Relaxed structures from a DFT study of these cases:
- CaO (Fm-3m)
- rock-salt CaO; stress-free
- wurtzite CaO; stress-free

They can include metastable forms, forms that only their symmetry keeps from distorting, and reference structures, such as a clean host or a free molecule. Many lattices were held, and may come from another functional. Learned potentials proposed many of the starting structures, and made any amorphous part.

A crystal, started in the wurtzite structure (CaO), relaxed in PBEsol with the lattice free:
{"group": "P6_3/mmc", "cell": {"a": 3.954, "c": 4.74}, "sites": [["Ca", "2c", "1/3", "2/3", 0.25], ["O", "2d", "1/3", "2/3", 0.75]]}

A crystal, started in the wurtzite structure (CaO), loosely relaxed in r2SCAN+rVV10 with the lattice free:
{"group": "Cmcm", "cell": {"a": 3.966, "b": 6.867, "c": 4.756}, "sites": [["Ca", "4c", 0, 0.1667, 0.75], ["O", "4c", 0, 0.1666, 0.25]]}

A crystal, started in the wurtzite structure (CaO), loosely relaxed in LDA with the lattice free:
{"group": "P6_3/mmc", "cell": {"a": 3.907, "c": 4.682}, "sites": [["Ca", "2c", "1/3", "2/3", 0.25], ["O", "2d", "1/3", "2/3", 0.75]]}
